Relaxed surfaces of Y4Ga2N (I4/mmm)

Miller indices refer to the conventional cell with roughly a = 4.7 Å, c = 15.1 Å. A slab's termination, or an adsorbate's site, needn't be the most stable one. Unless it was free, the lattice is the bulk crystal's, which may come from another functional.

A (001) slab with H added as an adsorbate (4 Ga, 1 H, 2 N and 8 Y atoms), relaxed in RPBE with the first 10 atoms held:
15
Lattice="4.6891 4.6891 0 -4.6891 4.6891 0 0 0 20.5193" pbc="T T F"
Y 0 0 6.589
Y 0 4.689 6.589
Ga -2.345 2.345 6.911
Ga 2.345 2.345 6.911
N 0 0 9.01
Y 0 2.345 9.01
Y -2.345 4.689 9.01
N 0 4.689 9.01
Y 2.345 4.689 9.01
Y 0 7.034 9.01
Ga 2.324 2.324 11.131
Ga -2.319 2.371 11.124
Y -0.012 4.677 11.415
Y 0.139 0.139 11.489
H 1.625 1.625 12.569

A (001) slab with H added as an adsorbate (4 Ga, 1 H, 2 N and 8 Y atoms), relaxed in RPBE with the first 10 atoms held:
15
Lattice="4.6891 4.6891 0 -4.6891 4.6891 0 0 0 20.5193" pbc="T T F"
Y 0 0 6.589
Y 0 4.689 6.589
Ga -2.345 2.345 6.911
Ga 2.345 2.345 6.911
N 0 0 9.01
Y 0 2.345 9.01
Y -2.345 4.689 9.01
N 0 4.689 9.01
Y 2.345 4.689 9.01
Y 0 7.034 9.01
Ga -2.345 2.345 11.126
Ga 2.345 2.345 11.139
Y 0 0 11.42
Y 0 4.689 11.42
H 2.345 2.345 12.8

A (001) slab with OH added as an adsorbate (4 Ga, 1 H, 2 N, 1 O and 8 Y atoms), relaxed in RPBE with the first 10 atoms held:
16
Lattice="4.6891 4.6891 0 -4.6891 4.6891 0 0 0 20.5193" pbc="T T F"
Y 0 0 6.589
Y 0 4.689 6.589
Ga -2.345 2.345 6.911
Ga 2.345 2.345 6.911
N 0 0 9.01
Y 0 2.345 9.01
Y -2.345 4.689 9.01
N 0 4.689 9.01
Y 2.345 4.689 9.01
Y 0 7.034 9.01
Ga -2.345 2.345 11.007
Ga 2.345 2.345 11.007
Y 0 0 11.388
Y 0 4.691 11.713
O -0.008 4.71 13.737
H -0.022 4.727 14.7

A (001) slab with OH added as an adsorbate (4 Ga, 1 H, 2 N, 1 O and 8 Y atoms), relaxed in RPBE with the first 10 atoms held:
16
Lattice="4.6891 4.6891 0 -4.6891 4.6891 0 0 0 20.5193" pbc="T T F"
Y 0 0 6.589
Y 0 4.689 6.589
Ga -2.345 2.345 6.911
Ga 2.345 2.345 6.911
N 0 0 9.01
Y 0 2.345 9.01
Y -2.345 4.689 9.01
N 0 4.689 9.01
Y 2.345 4.689 9.01
Y 0 7.034 9.01
Ga 2.345 2.436 10.963
Ga 2.345 6.951 10.974
Y -4.303 4.7 11.604
Y -0.386 4.7 11.604
O -2.345 4.786 12.97
H -2.345 5.426 13.707

A (213) slab (12 Ga, 6 N and 24 Y atoms), relaxed in r2SCAN+rVV10 with the first 14 atoms held:
42
Lattice="8.2224 0 0 1.302 10.2647 0 0 0 26.0375" pbc="T T F"
Ga 7.469 1.139 11.477
N 5.618 4.502 11.667
Y 6.269 9.635 11.667
Ga 3.768 7.866 11.856
Y 1.954 0.795 12.6
Y 4.967 2.499 12.623
Y 7.981 4.203 12.646
Ga 7.469 7.396 13.391
N 4.316 0.495 13.58
Y 4.967 5.628 13.58
Ga 2.465 3.859 13.769
Y 1.954 7.053 14.514
Y 4.967 8.757 14.537
Y 6.679 0.196 14.56
Y 7.406 7.122 7.938
Ga 4.609 6.038 8.306
N 7.393 2.152 8.373
Ga 2.252 6.783 8.645
Y 6.393 0.289 8.671
Y 4.451 8.887 9.062
Y 1.068 2.341 9.208
Y 6.122 3.551 9.438
N 6.959 8.508 9.643
Ga 8.72 5.296 9.818
Ga 3.834 1.525 9.957
Y 3.249 4.844 10.846
Y 6.239 6.541 10.806
Y 9.16 8.287 10.918
Ga 6.212 3.379 15.242
Y 3.635 1.644 15.427
N 4.345 6.75 15.592
Ga 2.473 10.207 15.849
Y 0.705 3.198 16.112
Y 6.807 6.378 16.222
Y 3.711 4.685 16.667
Ga 6.16 9.646 17.2
Ga 1.251 6.121 17.384
N 3.605 2.573 17.597
Y 3.867 7.811 17.554
Y 8.848 8.935 17.797
Y 5.77 2.127 17.867
Y 2.446 0.959 18.402

A (101) slab (16 Ga, 8 N and 32 Y atoms), relaxed in r2SCAN+rVV10:
56
Lattice="4.6273 0 0 0 15.7803 0 0 0 32.9955" pbc="T T F"
Y 2.314 0.021 7.605
N 0 0.427 7.802
Y 0 2.291 8.982
Y 2.314 10.454 9.246
Ga 2.314 13.187 9.305
Ga 0 5.114 9.543
Y 2.314 6.982 9.727
Y 0 14.852 9.752
Ga 0 9.041 10.425
Ga 2.314 1.131 10.504
Y 2.314 3.987 11.491
Y 0 11.866 11.575
N 2.314 6.507 12.003
Y 0 6.467 12.067
N 0 14.361 12.057
Y 2.314 14.353 12.086
Y 0 1.029 12.789
Y 2.314 8.885 12.78
Ga 0 3.879 13.748
Ga 2.314 11.744 13.72
Y 2.314 5.855 14.279
Y 0 13.76 14.311
Ga 0 7.801 14.825
Ga 2.314 15.667 14.874
Y 2.314 2.719 15.735
Y 0 10.602 15.762
Y 0 5.196 16.498
N 2.314 5.208 16.494
N 0 13.035 16.502
Y 2.314 13.047 16.498
Y 2.314 7.641 17.234
Y 0 15.524 17.261
Ga 0 2.576 18.121
Ga 2.314 10.442 18.17
Y 2.314 4.483 18.684
Y 0 12.388 18.717
Ga 2.314 14.364 19.247
Ga 0 6.499 19.275
Y 2.314 1.434 20.207
Y 0 9.358 20.216
Y 0 3.891 20.909
N 2.314 3.882 20.938
Y 2.314 11.776 20.928
N 0 11.736 20.992
Y 2.314 6.377 21.42
Y 0 14.256 21.504
Ga 0 1.332 22.492
Ga 2.314 9.202 22.57
Y 2.314 3.391 23.243
Y 0 11.261 23.269
Ga 2.314 13.129 23.452
Ga 0 5.056 23.69
Y 0 7.789 23.75
Y 2.314 0.171 24.014
N 2.314 2.035 25.193
Y 0 2.442 25.39

A (213) slab (24 Ga, 12 N and 48 Y atoms), relaxed in r2SCAN+rVV10:
84
Lattice="8.2224 0 0 2.6041 20.5293 0 0 0 26.8283" pbc="T T F"
Y 6.164 0.006 7.725
Y 5.431 19.319 8.226
Y 1.066 2.184 8.304
Y 6.029 3.388 8.456
N 7.608 18.931 8.517
Ga 8.625 4.961 8.572
Y 7.686 13.622 8.711
Ga 10.015 15.389 8.759
Ga 3.75 1.542 8.863
N 7.235 8.484 9.028
Y 6.235 6.611 9.347
Y 7.561 16.812 9.313
Ga 2.564 13.046 9.592
Y 9.183 8.317 9.768
Y 3.015 4.85 9.88
Y 4.456 15.326 9.87
Y 6.112 9.944 10.022
Y 10.526 18.389 10.018
Ga 7.396 1.012 10.266
N 5.534 4.447 10.367
N 6.83 14.824 10.41
Ga 8.763 11.578 10.498
Ga 3.761 7.829 10.685
Y 7.507 19.818 10.729
Ga 4.985 18.2 10.912
Y 7.892 4.181 11.408
Y 4.908 2.465 11.48
Y 6.225 12.885 11.583
Y 1.903 0.778 11.652
Y 3.165 11.017 11.706
Y 9.183 14.712 11.738
Ga 7.497 7.303 12.186
N 5.632 10.789 12.303
Ga 8.766 17.678 12.323
Y 5.022 5.572 12.377
Y 6.236 16.049 12.43
N 4.239 0.511 12.532
Ga 2.401 3.876 12.72
Ga 3.733 14.111 12.656
Y 5.052 8.695 13.135
Y 7.944 10.353 13.214
Y 2.015 7.03 13.298
Y 6.618 0.219 13.531
Y 3.292 17.425 13.614
Y 6.185 19.083 13.694
Ga 6.232 3.373 14.108
Ga 7.504 13.668 14.172
N 4.394 6.738 14.296
Y 5.001 11.729 14.398
Y 3.611 1.677 14.451
Ga 2.47 10.1 14.505
N 5.605 16.989 14.525
Ga 3.739 20.475 14.642
Y 2.054 13.066 15.09
Y 8.071 16.762 15.122
Y 6.73 6.471 15.177
Y 5.012 14.893 15.245
Y 3.724 4.784 15.348
Y 0.741 3.068 15.42
Ga 6.252 9.578 15.916
Y 3.729 7.96 16.099
Ga 7.476 19.95 16.143
Ga 2.474 16.2 16.331
N 4.407 12.954 16.419
N 3.099 2.802 16.461
Ga 1.236 6.237 16.562
Y 8.933 9.389 16.81
Y 5.125 17.834 16.806
Y 5.618 2.399 16.949
Y 6.781 12.452 16.958
Y 10.276 19.461 17.06
Ga 8.672 14.733 17.236
Y 2.398 0.638 17.481
Y 3.675 10.966 17.515
N 4.002 19.294 17.8
Ga 4.882 5.707 17.966
Ga 9.444 12.389 18.069
Y 3.551 14.156 18.118
Ga 8.229 2.288 18.256
N 3.629 8.847 18.311
Y 2.604 3.86 18.372
Y 7.566 5.065 18.524
Y 5.806 8.46 18.603
Y 2.469 7.243 19.104

A (114) slab (10 Ga, 5 N and 20 Y atoms), relaxed in r2SCAN+rVV10:
35
Lattice="6.544 0 0 3.272 9.9863 0 0 0 27.6578" pbc="T T F"
Y 5.165 1.306 7.857
Y 1.789 2.388 8.492
Ga 4.41 3.791 8.991
N 0.313 0.65 9.073
Y 5.214 9.064 9.817
Y 6.743 5.696 9.909
Ga 3.485 6.109 9.939
Y 8.545 8.782 10.01
Ga 3.643 1.441 10.433
Y 6.549 1.79 11.143
N 6.771 7.863 11.166
Y 3.423 3.854 12.124
Ga 6.795 4.294 12.554
Y 8.413 6.82 12.598
Y 5.108 6.862 12.566
Ga 3.506 9.347 12.707
Y 6.797 9.832 12.868
N 3.513 5.698 13.829
Y 6.797 1.564 14.79
Ga 3.506 2.049 14.951
Y 5.108 4.534 15.092
Y 1.869 4.576 15.06
Ga 6.795 7.102 15.104
Y 3.423 7.542 15.533
N 6.771 3.533 16.492
Y 6.549 9.606 16.515
Ga 3.643 9.955 17.224
Y 2.001 2.614 17.648
Ga 3.485 5.287 17.719
Y 6.743 5.7 17.749
Y 5.214 2.332 17.841
N 3.585 0.759 18.585
Ga 4.41 7.605 18.666
Y 8.333 9.008 19.166
Y 1.893 0.104 19.8

A (314) slab (32 Ga, 16 N and 64 Y atoms), relaxed in r2SCAN+rVV10:
112
Lattice="14.6327 0 0 -2.9265 16.1823 0 0 0 26.2136" pbc="T T F"
N 11.48 15.961 8.164
Y 5.124 0.111 8.336
Y 12.34 0.45 8.3
Y 10.794 8.594 8.35
Y 3.551 8.526 8.436
Y 10.467 3.628 8.631
Ga 5.71 6.376 8.601
Ga 1.815 11.097 8.718
Ga 4.548 14.415 8.736
N 10.306 1.512 8.751
Y 8.966 11.583 8.84
N 8.868 9.361 8.931
Y 0.985 1.249 9.101
Ga 3.474 5.135 9.137
Y 13.467 5.849 9.135
Y 11.988 14.111 9.062
Y 8.176 0.991 9.151
Y 6.654 8.993 9.408
Y -0.465 9.267 9.435
Ga 13.206 3.104 9.585
Y 6.027 3.705 9.742
Ga 11.758 11.165 9.657
Y 4.485 11.7 9.844
Ga 1.566 6.88 9.857
Ga 0.145 15.018 9.892
N 5.905 1.284 10.056
Y 8.608 6.319 10.261
N 4.493 9.248 10.389
Y 7.035 14.294 10.463
Ga 11.585 7.273 10.907
Y 3.742 1.498 11.022
Y 0.114 12.199 11
Ga 9.85 15.245 10.992
Y 10.757 1.38 11.067
Y 1.408 4.155 11.069
Ga 8.809 3.646 11.172
Y 9.355 9.442 11.253
Y 2.292 9.523 11.279
Ga 7.383 11.629 11.334
Y 3.013 14.889 11.365
N 1.466 1.726 11.481
Y 4.536 6.953 11.467
N 0.02 9.672 11.697
Y 13.832 1.75 12.054
Y 11.706 4.533 12.193
Y 12.403 9.916 12.23
Y 6.778 1.857 12.291
Y 10.314 12.633 12.282
Ga 4.403 4.089 12.357
Y -1.394 15.464 12.407
Y -0.05 7.354 12.546
Ga 7.333 7.774 12.526
Y 5.331 9.967 12.49
Ga 2.96 12.128 12.573
Ga 5.809 15.868 12.586
N 11.689 2.154 13.004
N 10.26 10.171 13.209
Ga 4.356 0.197 13.641
Ga -1.419 12.64 13.627
Y 1.986 2.359 13.723
Ga -0.017 4.551 13.688
Y 7.367 4.971 13.668
Y 5.784 13.044 13.807
Ga 2.913 8.236 13.857
Y 0.539 10.468 13.923
Y 8.709 15.874 13.932
Y 9.546 2.41 13.984
Y 10.243 7.793 14.021
Y 8.117 10.575 14.159
N 7.296 2.654 14.517
Y 2.78 5.373 14.747
N 5.851 10.6 14.733
Y 1.377 13.618 14.848
Ga -0.067 0.696 14.88
Y 5.024 2.802 14.935
Y 12.594 2.884 14.96
Ga -1.493 8.679 15.041
Y 5.909 8.171 15.144
Y 11.192 10.945 15.146
Y 7.203 0.126 15.213
Y 3.574 10.827 15.192
Ga 9.173 13.263 15.222
Ga 10.364 5.052 15.307
N 2.823 3.078 15.825
Y 11.988 14.214 15.751
Y 13.341 6.006 15.953
N 1.411 11.041 16.158
Ga 4.245 13.489 16.322
Y 2.832 0.625 16.37
Ga 5.75 5.445 16.356
Y 1.29 8.62 16.472
Ga 10.191 1.16 16.556
Ga 8.744 9.221 16.629
Y 7.782 3.058 16.778
Y 0.662 3.332 16.805
Y 8.482 6.476 17.078
Ga 3.843 7.191 17.076
Y 6.331 11.076 17.113
Y -0.859 11.334 17.063
Y 7.034 14.397 17.152
N 13.081 2.965 17.282
Y 12.983 0.742 17.373
Ga 5.502 1.229 17.495
N 11.643 10.813 17.462
Ga -0.158 14.092 17.478
Ga 1.606 5.95 17.612
Y 11.482 8.697 17.583
Y 3.766 3.799 17.777
Y 11.155 3.731 17.864
Y 9.609 11.876 17.914
Y 2.192 12.214 17.877
N 7.543 12.547 18.049

A (118) slab (14 Ga, 7 N and 28 Y atoms), relaxed in r2SCAN+rVV10:
49
Lattice="6.544 0 0 3.272 15.1061 0 0 0 26.7372" pbc="T T F"
Y 6.461 10.775 8.113
Y 0.882 1.743 8.163
Ga 3.248 11.079 8.338
Y 7.893 13.841 8.79
N 6.388 0.107 8.869
Y 4.628 13.554 9.201
Y 4.059 3.57 9.659
Y 3.333 8.233 9.685
N 6.514 12.282 9.919
Ga 6.559 8.427 10.015
Ga 2.962 0.896 10.234
Ga 1.284 3.062 10.684
Y 8.298 10.986 10.819
Y 5.022 10.832 11.045
Y 6.008 0.743 11.084
Y 6.635 5.637 11.077
Ga 3.296 5.663 11.487
N 3.296 9.438 11.737
Ga 3.358 13.172 11.989
Y 6.521 13.602 12.153
Y 8.196 8.081 12.616
Y 4.914 8.079 12.714
Y 3.203 2.371 12.873
Ga 6.599 2.756 13.132
N 6.568 6.602 13.369
Ga 6.599 10.448 13.605
Y 3.203 10.832 13.864
Y 4.914 5.124 14.023
Y 1.652 5.122 14.122
Y 3.249 14.707 14.584
Ga 3.358 0.032 14.748
N 3.296 3.765 15
Ga 3.296 7.54 15.25
Y 5.022 2.371 15.692
Y 6.635 7.567 15.661
Y 6.008 12.46 15.653
Y 1.754 2.218 15.918
Ga 7.828 10.141 16.053
Ga 2.962 12.307 16.504
Ga 6.559 4.776 16.722
N 6.514 0.922 16.818
Y 3.333 4.97 17.052
Y 4.059 9.633 17.079
Y 7.9 14.755 17.536
N 6.388 13.096 17.869
Y 4.621 14.469 17.947
Ga 3.248 2.125 18.399
Y 6.461 2.428 18.624
Y 7.426 11.461 18.574

A (116) slab (12 Ga, 6 N and 24 Y atoms), relaxed in r2SCAN+rVV10:
42
Lattice="6.544 0 0 0 12.3796 0 0 0 27.2624" pbc="T T F"
Y 0.905 1.507 8.084
Y 3.194 7.991 8.892
Ga 6.502 8.36 8.902
N 6.353 0.056 9.051
Y 4.545 11.178 9.066
Y 4.084 3.752 9.398
Y 1.301 10.846 9.659
Ga 2.953 1.106 10.248
Ga 1.243 3.214 10.306
N 3.255 9.74 10.475
Y 0.238 5.871 10.623
Ga 3.265 5.96 10.984
Y 5.975 1.056 11.14
Y 5.146 8.702 11.464
Y 1.874 8.469 11.926
Ga 0.173 10.929 12.475
Y 3.284 11.402 12.489
Y 3.126 3.035 12.647
N 0.038 7.224 12.637
Ga 0.044 3.434 12.78
Y 4.812 5.929 13.42
Y 1.54 5.858 13.843
Ga 3.316 8.354 14.482
N 3.31 4.563 14.625
Y 6.398 8.752 14.615
Y 0.012 0.386 14.773
Ga 3.445 0.858 14.788
Y 5.146 3.318 15.337
Y 1.874 3.086 15.799
Y 2.703 10.731 16.122
Ga 6.536 5.828 16.278
Y 3.51 5.916 16.639
N 6.527 2.047 16.787
Ga 4.515 8.573 16.957
Ga 6.225 10.681 17.015
Y 4.573 0.941 17.603
Y 0.812 8.035 17.864
Y 1.273 0.609 18.197
N 3.081 11.731 18.211
Ga 3.23 3.427 18.361
Y 6.466 3.796 18.37
Y 4.177 10.28 19.179

A (116) slab (18 Ga, 9 N and 36 Y atoms), relaxed in r2SCAN+rVV10:
63
Lattice="6.544 0 0 0 12.3796 0 0 0 33.2436" pbc="T T F"
Y 1.188 1.755 8.222
Y 3.261 8.176 8.74
Ga 6.353 8.606 8.894
N 6.451 0.394 9.137
Y 4.649 11.375 9.257
Y 1.371 10.971 9.525
Y 4.741 3.278 9.785
Y 6.448 6.065 10.323
Ga 2.987 1.085 10.426
N 3.204 9.787 10.398
Ga 1.437 3.569 10.548
Ga 3.187 5.717 10.682
Y 6.48 0.965 11.366
Y 4.958 8.724 11.558
Y 1.69 8.461 11.668
N 6.462 7.159 12.431
Ga 0.075 10.817 12.48
Y 3.149 11.303 12.675
Y 3.288 2.797 12.797
Ga 6.34 3.422 12.769
Y 1.522 5.77 13.437
Y 4.784 5.918 13.457
Ga 3.221 8.409 14.203
N 3.198 4.555 14.514
Y 6.51 8.637 14.703
Y 6.45 0.219 14.835
Ga 3.218 0.679 15.077
Y 1.571 3.25 15.544
Y 4.864 3.294 15.557
Ga 6.481 5.861 16.116
N 6.481 2.002 16.622
Y 3.191 6.171 16.551
Y 3.191 10.213 16.693
Ga 6.481 10.522 17.128
Y 4.864 0.71 17.687
Y 1.571 0.754 17.7
Ga 3.218 3.325 18.166
Y 6.45 3.785 18.408
Y 6.51 7.747 18.541
N 3.198 11.829 18.73
Ga 3.221 7.974 19.04
Y 4.784 10.465 19.786
Y 1.522 10.613 19.807
Y 3.288 1.207 20.446
Ga 6.34 0.582 20.475
Y 3.149 5.081 20.568
Ga 0.075 5.567 20.763
N 6.462 9.225 20.812
Y 1.69 7.923 21.576
Y 4.958 7.66 21.685
Y 6.48 3.039 21.878
Ga 3.187 10.667 22.561
Ga 1.437 0.435 22.696
Ga 2.987 2.919 22.817
N 3.204 6.596 22.845
Y 6.448 10.318 22.921
Y 4.741 0.726 23.459
Y 1.371 5.413 23.719
Y 4.649 5.009 23.987
N 6.451 3.61 24.107
Ga 6.353 7.777 24.35
Y 3.261 8.208 24.504
Y 1.188 2.25 25.021

A (103) slab (16 Ga, 8 N and 32 Y atoms), relaxed in r2SCAN+rVV10:
56
Lattice="4.6273 0 0 0 20.5015 0 0 0 28.9205" pbc="T T F"
Y 2.314 0.378 7.522
N 0 0.486 7.901
Ga 2.314 17.583 7.977
Ga 0 5.797 8.393
Y 0 19.006 9.059
Y 2.314 8.084 9.188
Y 0 15.652 9.326
Y 0 1.802 9.66
Y 2.314 4.714 9.739
Y 2.314 11.656 10.055
Ga 0 9.889 10.58
Ga 2.314 20.459 10.672
N 0 17.422 10.887
Y 2.314 17.469 10.964
N 2.314 6.966 11.128
Ga 2.314 14.352 11.05
Y 0 6.906 11.164
Ga 0 3.926 11.717
Y 0 15.852 12.611
Y 2.314 8.911 12.696
Y 0 12.264 12.656
Y 0 19.291 12.718
Y 2.314 2.031 12.894
Y 2.314 5.533 12.996
Ga 2.314 17.352 14.014
N 0 14.224 14.218
Y 2.314 14.261 14.218
Ga 0 7.035 14.308
Ga 2.314 11.184 14.613
Y 0 3.958 14.702
N 2.314 3.996 14.702
Ga 0 0.868 14.906
Y 0 12.687 15.924
Y 0 16.189 16.027
Y 0 9.309 16.225
Y 2.314 19.43 16.202
Y 2.314 2.368 16.31
Y 2.314 5.955 16.264
Ga 2.314 14.294 17.204
N 0 11.254 17.793
Y 2.314 11.314 17.756
Ga 0 3.867 17.87
Y 0 0.75 17.956
N 2.314 0.798 18.033
Ga 0 18.262 18.249
Ga 2.314 8.331 18.34
Y 0 6.563 18.865
Y 0 13.505 19.181
Y 2.314 16.417 19.261
Y 2.314 2.568 19.595
Y 0 10.135 19.733
Y 2.314 19.715 19.862
Ga 2.314 12.422 20.528
Ga 0 0.636 20.943
N 2.314 17.733 21.019
Y 0 17.842 21.398

A (323) slab (18 Ga, 9 N and 36 Y atoms), relaxed in r2SCAN+rVV10 with the first 25 atoms held:
63
Lattice="10.5086 0 0 0.6978 12.3599 0 0 0 26.3688" pbc="T T F"
Ga 7.561 6.137 11.258
Y 2.547 3.754 11.381
N 8.15 9.934 11.381
Ga 8.042 1.371 11.503
Y 9.679 4.217 11.987
Y 4.584 6.237 12.002
Y 9.999 8.258 12.017
Ga 1.127 11.104 12.501
N 1.019 2.541 12.624
Y 6.622 8.721 12.624
Ga 1.608 6.338 12.747
Y 3.245 9.184 13.231
Y 8.66 11.204 13.246
Y 2.867 0.865 13.261
Ga 4.504 3.711 13.745
Y 9.999 1.328 13.868
N 5.094 7.508 13.868
Ga 5.683 11.304 13.991
Y 6.623 1.791 14.474
Y 1.528 3.812 14.489
Y 6.942 5.832 14.504
Ga 8.58 8.678 14.988
N 8.471 0.115 15.111
Y 3.566 6.295 15.111
Ga 9.06 3.912 15.234
Y 1.137 1.033 7.636
N 7.626 7.05 8.138
Y 3.672 3.492 8.334
N 9.959 0.596 8.716
Y 9.418 6.122 8.722
Y 8.54 2.277 8.751
Y 5.844 6.069 8.766
Ga 5.827 1.107 8.877
Ga 0.768 3.769 8.87
Ga 10.853 8.722 9.135
Y 7.613 8.889 9.224
Y 2.35 6.658 9.658
Ga 3.395 0.945 9.89
Y 9.675 11.287 9.929
Y 2.695 10.485 9.986
N 4.205 4.803 10.053
Ga 4.784 8.594 10.247
Y 0.553 1.258 10.774
Y 5.922 3.395 11.069
Y 6.268 11.581 11.079
Y 0.735 10.948 15.436
Y 10.671 6.642 15.48
Y 5.339 8.822 15.807
Ga 1.554 1.295 16.209
Ga 2.364 8.787 16.329
N 1.914 5.14 16.493
Y 7.784 11.133 16.459
Y 3.913 3.329 16.794
Y 9.048 1.242 17.027
Y 4.604 11.679 17.137
Ga 6.075 1.456 17.45
Ga 5.406 6.17 17.399
Ga 10.365 8.928 17.402
N 6.182 9.977 17.531
Y 0.571 3.807 17.66
Y 7.352 4.122 17.655
Y 7.496 8.226 18.022
Y 2.541 6.573 18.128

A (107) slab (24 Ga, 12 N and 48 Y atoms), relaxed in r2SCAN+rVV10:
84
Lattice="9.2546 0 0 -2.3136 17.866 0 0 0 27.0223" pbc="T T F"
Y -0.001 2.187 7.673
Ga 0.032 14.791 7.941
Ga 4.592 14.795 7.919
Y 2.49 0.132 8.417
Y 6.76 0.137 8.424
Y 6.975 12.607 8.537
N -0.003 0.255 8.611
Y 2.28 12.571 8.557
N 4.625 0.076 8.949
Y 4.624 4.495 9.332
Y 6.939 15.869 9.333
Ga 2.171 2.934 9.456
Ga 7.081 2.938 9.456
Y 2.313 15.759 9.522
Y 0.002 4.869 9.617
Ga 0 10.719 9.795
Ga 4.626 10.732 9.779
Y 2.225 8.505 10.36
Y 7.03 8.517 10.356
Y 4.636 13.7 10.644
N 6.943 13.721 10.587
Y -0.009 13.736 10.711
N 2.311 13.688 10.669
Y 0.003 1.04 10.858
Y 4.617 1.066 10.924
Ga -0.055 16.677 11.317
Ga 4.674 16.654 11.314
Ga 4.627 6.519 11.495
Ga -0.002 6.746 11.647
Y 2.298 11.609 11.669
Y 6.955 11.628 11.654
Y 2.44 4.104 12.158
Y 6.811 4.109 12.151
Y 4.629 9.455 12.521
N 6.941 9.487 12.548
N 2.314 9.469 12.555
Y -0.001 9.546 12.742
Y 2.347 14.818 12.937
Y 6.91 14.883 12.884
Ga 4.631 12.42 13.405
Ga 0.007 2.3 13.544
Y 2.345 7.375 13.514
Y 6.909 7.384 13.508
Ga -0.007 12.459 13.478
Ga 4.624 2.34 13.617
Y 0.031 17.742 14.138
Y 4.594 17.807 14.085
Y 0.001 5.213 14.281
N 2.314 5.272 14.474
Y 4.626 5.304 14.501
N 6.941 5.29 14.467
Y 2.444 10.65 14.871
Y 6.815 10.655 14.864
Y 2.3 3.131 15.368
Y 6.957 3.15 15.353
Ga 0.002 8.013 15.375
Ga 4.628 8.24 15.527
Ga 6.996 15.948 15.705
Ga 2.267 15.971 15.708
Y 4.638 13.693 16.098
Y -0.003 13.719 16.164
Y 0.009 1.023 16.312
N 2.311 1.038 16.436
Y 4.619 1.059 16.379
N 6.944 1.071 16.353
Y 2.224 6.242 16.667
Y 7.03 6.254 16.662
Ga 0 4.04 17.227
Ga 4.629 4.027 17.243
Y -0.002 9.89 17.405
Y 4.628 16.866 17.5
Ga 2.173 11.821 17.566
Ga 7.084 11.825 17.566
Y 4.631 10.264 17.69
Y 0.002 16.756 17.689
N 4.63 14.683 18.073
N 0.003 14.504 18.411
Y 2.279 2.152 18.486
Y 6.974 2.188 18.466
Y 2.495 14.622 18.598
Y 6.764 14.627 18.606
Ga 2.349 17.83 19.103
Ga 6.909 17.834 19.082
Y 0.001 12.572 19.349
